Relaxed surfaces of Ba2BiInSe5 (Cmc21)

Miller indices refer to the conventional cell with roughly a = 4.3 Å, b = 19.2 Å, c = 13.4 Å. A slab's termination, or an adsorbate's site, needn't be the most stable one. Unless it was free, the lattice is the bulk crystal's, which may come from another functional.

A (010) slab (8 Ba, 4 Bi, 4 In and 20 Se atoms), relaxed in r2SCAN:
36
Lattice="4.3428 0 0 0 13.3497 0 0 0 35.2345" pbc="T T F"
Se 0 1.165 7.976
In 0 3.402 9.068
Se 2.171 4.972 9.069
Ba 2.171 0.104 10.105
Se 0 10.788 10.647
Ba 2.171 8.327 10.798
Se 0 2.471 11.692
Bi 2.171 4.45 12.155
Se 0 6.448 12.187
Bi 0 11.193 13.408
Se 2.171 13.108 13.403
Se 2.171 9.116 14.03
Se 2.171 4.226 14.946
Ba 0 1.726 15.106
Ba 0 6.649 15.467
In 2.171 10.12 16.524
Se 0 11.609 16.65
Se 2.171 1.19 17.536
Se 2.171 7.865 17.699
Se 0 4.934 18.585
In 2.171 3.445 18.711
Ba 0 13.324 19.767
Ba 0 8.401 20.129
Se 2.171 10.901 20.289
Se 2.171 2.441 21.205
Bi 0 4.518 21.826
Se 2.171 6.434 21.832
Se 0 13.123 23.048
Bi 2.171 11.125 23.08
Se 0 9.146 23.543
Ba 2.171 1.652 24.436
Se 0 4.113 24.588
Ba 2.171 6.779 25.129
In 0 10.077 26.166
Se 2.171 11.647 26.165
Se 0 7.84 27.258

A (010) slab (8 Ba, 4 Bi, 4 In and 20 Se atoms), relaxed in r2SCAN with the first 18 atoms held:
36
Lattice="4.3428 0 0 0 13.3497 0 0 0 33.7811" pbc="T T F"
Se 0 7.854 12.144
Se 2.171 4.903 12.94
In 0 3.429 13.198
Ba 2.171 0.002 14.255
Ba 2.171 8.373 14.553
Se 0 10.897 14.828
Se 0 2.435 15.671
Bi 2.171 4.516 16.239
Se 0 6.449 16.231
Bi 0 11.191 17.543
Se 2.171 13.124 17.55
Se 2.171 9.11 18.11
Se 2.171 4.222 18.953
Ba 0 1.699 19.228
Ba 0 6.677 19.526
In 2.171 10.104 20.583
Se 0 11.578 20.841
Se 2.171 1.179 21.637
Se 0 13.246 7.891
Bi 2.171 11.422 8.084
Se 0 9.14 8.316
Se 0 4.336 9.337
Ba 2.171 2.048 9.656
Ba 2.171 6.541 9.824
In 0 9.942 10.761
Se 2.171 11.535 10.875
Se 0 1.148 12.022
Se 2.171 7.822 21.759
Se 0 4.86 22.906
In 2.171 3.267 23.02
Ba 0 13.216 23.957
Ba 0 8.723 24.125
Se 2.171 11.011 24.444
Se 2.171 2.465 25.465
Bi 0 4.747 25.697
Se 2.171 6.571 25.89

A (021) slab (8 Ba, 4 Bi, 4 In and 20 Se atoms), relaxed in r2SCAN with the first 16 atoms held:
36
Lattice="4.3428 0 0 2.1714 16.4679 0 0 0 31.3982" pbc="T T F"
Se 4.343 14.318 12.878
Ba 4.343 0.393 13.112
Ba 4.343 8.712 13.229
Se 4.343 4.955 13.954
Bi 2.171 12.747 14.003
In 2.171 3.911 15.027
Se 2.171 1.382 15.368
Se 2.171 8.135 15.717
Se 4.343 11.392 15.682
Se 2.171 14.992 16.45
Bi 4.343 6.572 16.855
In 4.343 13.646 17.104
Se 2.171 4.553 17.613
Ba 4.343 1.752 17.89
Ba 2.171 10.249 18.254
Se 4.343 7.923 19.227
Se 4.343 2.674 8.022
Se 4.343 9.94 8.441
Bi 2.171 1.111 9.035
In 2.171 9.199 9.713
Se 2.171 15.402 9.815
Ba 4.343 13.102 9.995
Ba 4.343 4.548 10.573
Se 2.171 7.09 11.155
Se 2.171 2.329 11.482
Se 2.171 10.971 11.822
Se 4.343 12.458 19.35
Se 4.343 16.414 19.582
Se 4.343 3.336 20.73
Ba 2.171 14.363 20.867
Ba 2.171 5.773 20.97
Se 2.171 10.633 21.699
Bi 2.171 1.447 21.893
In 4.343 9.196 22.121
Se 4.343 0.032 23.13
Se 4.343 6.957 23.103

A (112) slab (12 Ba, 6 Bi, 6 In and 30 Se atoms), relaxed in r2SCAN with the first 20 atoms held:
54
Lattice="9.884 0 0 1.9082 15.8119 0 0 0 26.4407" pbc="T T F"
Se 5.761 4.625 11.387
Se 2.629 1.93 11.477
Ba 2.423 15.18 11.923
Ba 5.843 1.35 11.966
In 8.306 13.009 12.114
Se 5.893 14.139 12.188
Se 2.215 11.881 12.41
In 9.554 4.837 12.533
Ba 1.179 8.741 12.777
Bi 4.862 11.314 12.756
Se 8.08 10.599 13.16
Se 8.825 2.488 13.484
Se 2.083 5.385 13.524
Se 8.38 6.879 13.515
Se 4.393 8.546 13.51
Se 9.48 14.767 13.543
Bi 2.159 2.426 14.303
Ba 5.553 5.588 14.579
Se 4.807 2.355 14.964
Se 3.583 15.472 15.054
Se 3.573 4.23 7.913
Se 5.106 0.649 8.467
Ba 1.914 1.602 8.47
Ba 6.571 3.602 8.513
Se 3.168 14.18 8.82
In 9.137 15.222 9.002
Se 9.201 9.116 9.345
Ba 2.095 11.081 9.311
In 10.579 7.063 9.373
Bi 5.68 13.435 9.421
Se 9.027 12.762 9.535
Se 5.258 10.803 9.611
Se 8.703 1.301 9.709
Se 9.686 4.699 9.786
Se 3.04 7.73 9.997
Bi 3.165 4.714 10.625
Ba 6.611 8.157 11.134
Se 4.956 11.954 15.441
Ba 11.238 12.774 15.584
Se 1.277 9.523 15.858
In 7.36 10.684 15.863
Ba 6.91 14.855 16.006
In 8.395 2.511 16.146
Bi 3.96 8.841 16.274
Ba 9.92 6.629 16.459
Se 6.954 8.293 16.603
Se 1.168 3.122 17.016
Se 3.358 6.297 16.974
Se 7.933 0.226 17.062
Se 7.354 4.606 17.112
Se 8.573 12.413 17.201
Bi 1.256 0.465 17.666
Ba 4.482 3.385 17.998
Se 3.701 0.379 18.665

A (001) slab (4 Ba, 2 Bi, 2 In and 10 Se atoms), relaxed in r2SCAN with the first 6 atoms held:
18
Lattice="4.3428 0 0 2.1714 9.6425 0 0 0 27.9726" pbc="T T F"
Se 4.343 6.04 12.141
Ba 4.343 2.483 12.878
Se 2.171 0.075 13.398
Ba 2.171 7.456 14.575
Se 2.171 4.162 14.802
Se 4.343 0.871 16.348
Se 4.343 5.272 8.005
Ba 4.343 2.161 8.354
Se 2.171 8.729 9.608
Bi 2.171 5.526 9.886
Se 2.171 2.75 10.385
In 4.343 8.481 11.192
Bi 4.343 4.075 16.775
Se 4.343 6.846 16.878
In 2.171 1.104 17.98
Se 2.171 3.687 18.76
Ba 2.171 7.207 19.219
Se 4.343 9.321 20.057
